Relaxed surfaces of LiPtAl2 (Fm-3m)

Miller indices refer to the conventional cell with roughly a = 6.0 Å. A slab's termination, or an adsorbate's site, needn't be the most stable one. Unless it was free, the lattice is the bulk crystal's, which may come from another functional.

A (111) slab (16 Al, 8 Li and 8 Pt atoms), relaxed in PBEsol:
32
Lattice="4.2693 0 0 0 7.3946 0 0 0 28.1634" pbc="T T F"
Li 0 0.022 7.026
Al 0 2.553 8.099
Al 2.135 6.093 8.127
Pt 2.135 1.215 8.829
Pt 0 4.969 8.951
Al 2.135 3.686 9.592
Al 0 0.027 9.717
Li 0 2.514 10.661
Li 2.135 6.135 10.663
Al 2.135 1.24 11.42
Al 0 4.941 11.498
Pt 0 0.023 12.349
Pt 2.135 3.69 12.345
Al 0 2.476 13.213
Al 2.135 6.164 13.216
Li 2.135 1.231 14.047
Li 0 4.931 14.117
Al 0 7.393 14.947
Al 2.135 3.687 14.95
Pt 0 2.472 15.819
Pt 2.135 6.14 15.814
Al 2.135 1.221 16.666
Al 0 4.923 16.743
Li 0 0.028 17.5
Li 2.135 3.649 17.502
Al 2.135 6.135 18.446
Al 0 2.476 18.572
Pt 2.135 1.194 19.212
Pt 0 4.947 19.334
Al 0 0.069 20.036
Al 2.135 3.61 20.065
Li 2.135 6.14 21.138

A (111) slab (8 Al, 4 Li and 4 Pt atoms), relaxed in PBEsol with the first 6 atoms held:
16
Lattice="4.2693 0 0 -2.1346 3.6973 0 0 0 27.292" pbc="T T F"
Pt 2.135 1.232 11.467
Al 0 0 12.339
Li 0 2.465 13.21
Al 2.135 1.232 14.082
Pt 0 0 14.953
Al 0 2.465 15.825
Al 0 0 7.288
Pt 0 2.465 8.099
Al 2.135 1.232 8.697
Li 0 0 9.805
Al 0 2.465 10.633
Li 2.135 1.232 16.591
Al 0 0 17.57
Pt 0 2.465 18.456
Al 2.135 1.232 19.103
Li 0 0 20.244

A (110) slab (14 Al, 7 Li and 7 Pt atoms), relaxed in PBEsol:
28
Lattice="4.2693 0 0 0 6.0377 0 0 0 27.0279" pbc="T T F"
Li 0 0 6.069
Al 2.135 1.525 7.123
Al 2.135 4.512 7.123
Pt 0 3.019 7.231
Al 0 1.44 9.156
Al 0 4.598 9.156
Pt 2.135 0 9.349
Li 2.135 3.019 9.289
Li 0 0 11.35
Al 2.135 1.525 11.393
Pt 0 3.019 11.367
Al 2.135 4.513 11.393
Pt 2.135 0 13.514
Al 0 1.513 13.514
Li 2.135 3.019 13.514
Al 0 4.525 13.514
Al 2.135 1.525 15.634
Al 2.135 4.513 15.634
Li 0 0 15.678
Pt 0 3.019 15.661
Pt 2.135 0 17.679
Li 2.135 3.019 17.739
Al 0 1.44 17.872
Al 0 4.598 17.872
Pt 0 3.019 19.796
Al 2.135 1.525 19.905
Al 2.135 4.512 19.905
Li 0 0 20.959

A (331) slab (32 Al, 16 Li and 16 Pt atoms), relaxed in PBEsol:
64
Lattice="8.5386 0 0 2.1346 9.3047 0 0 0 25.3011" pbc="T T F"
Li 8.539 0.058 7.033
Li 2.13 3.118 7.447
Li 6.409 3.185 7.509
Al 4.318 7.715 7.584
Al 8.491 7.718 7.587
Pt 6.403 6.288 8.011
Pt 2.138 6.386 7.956
Al 4.247 4.867 8.188
Al 8.563 4.892 8.186
Al 4.266 1.986 8.826
Al 8.542 2.05 8.891
Pt 2.107 0.525 9.161
Pt 6.432 0.532 9.151
Al 6.404 8.426 9.366
Al 2.134 8.355 9.518
Li 4.306 6.846 9.964
Li 8.501 6.843 9.97
Al 2.137 5.309 10.189
Al 6.4 5.276 10.237
Pt 4.26 3.923 10.706
Pt 8.546 3.935 10.703
Al 2.137 2.473 10.83
Al 6.401 2.474 10.831
Li 4.269 0.97 11.242
Li 8.539 0.982 11.274
Al 4.272 8.84 11.587
Al 8.534 8.844 11.573
Pt 6.405 7.387 11.926
Pt 2.134 7.381 11.951
Al 4.274 5.946 12.299
Al 8.535 5.94 12.3
Li 2.134 4.424 12.632
Li 6.404 4.391 12.67
Al 4.265 2.869 13.002
Al 8.542 2.875 13.001
Pt 6.405 1.433 13.35
Pt 2.134 1.428 13.376
Al 2.139 9.276 13.729
Al 6.401 9.279 13.714
Li 8.538 7.833 14.027
Li 4.27 7.845 14.059
Al 2.138 6.341 14.471
Al 6.401 6.342 14.472
Pt 4.279 4.892 14.595
Pt 8.531 4.88 14.598
Al 2.138 3.539 15.064
Al 6.401 3.506 15.113
Li 4.233 1.969 15.337
Li 8.576 1.972 15.331
Al 6.404 0.46 15.783
Al 2.134 0.389 15.936
Pt 2.107 8.283 16.15
Pt 6.432 8.29 16.141
Al 8.535 6.765 16.411
Al 4.273 6.829 16.475
Al 4.292 3.948 17.113
Al 8.515 3.923 17.115
Pt 6.401 2.429 17.345
Pt 2.136 2.527 17.291
Al 4.221 1.1 17.717
Al 8.586 1.097 17.714
Li 2.129 5.63 17.792
Li 6.409 5.697 17.854
Li 8.539 8.757 18.268

A (221) slab (22 Al, 11 Li and 11 Pt atoms), relaxed in PBEsol:
44
Lattice="4.2693 0 0 0 12.8079 0 0 0 25.2891" pbc="T T F"
Al 2.135 4.217 7.293
Li 2.135 9.295 7.488
Li 0 12.449 7.634
Pt 0 2.818 7.813
Al 2.135 1.429 8.125
Al 0 7.708 8.224
Pt 2.135 6.398 8.716
Al 0 5.004 9.042
Al 2.135 11.46 9.133
Pt 0 10.001 9.505
Li 2.135 3.549 9.739
Al 0 2.057 10.141
Al 2.135 8.578 10.094
Pt 2.135 0.737 10.726
Li 0 7.06 10.713
Al 0 12.112 11.003
Al 2.135 5.683 11.159
Li 2.135 10.698 11.626
Pt 0 4.288 11.69
Al 0 9.263 12.047
Al 2.135 2.883 12.152
Li 0 1.423 12.645
Pt 2.135 7.827 12.645
Al 2.135 12.771 13.137
Al 0 6.391 13.242
Pt 0 11.366 13.599
Li 2.135 4.956 13.663
Al 2.135 9.971 14.13
Al 0 3.542 14.286
Pt 2.135 2.109 14.563
Li 0 8.594 14.576
Al 0 0.789 15.148
Al 2.135 7.076 15.195
Li 2.135 12.105 15.55
Pt 0 5.653 15.784
Al 2.135 4.194 16.156
Al 0 10.65 16.247
Pt 2.135 9.256 16.573
Al 0 7.946 17.065
Al 2.135 1.417 17.164
Pt 0 0.028 17.476
Li 0 3.205 17.655
Li 2.135 6.359 17.801
Al 2.135 11.437 17.996
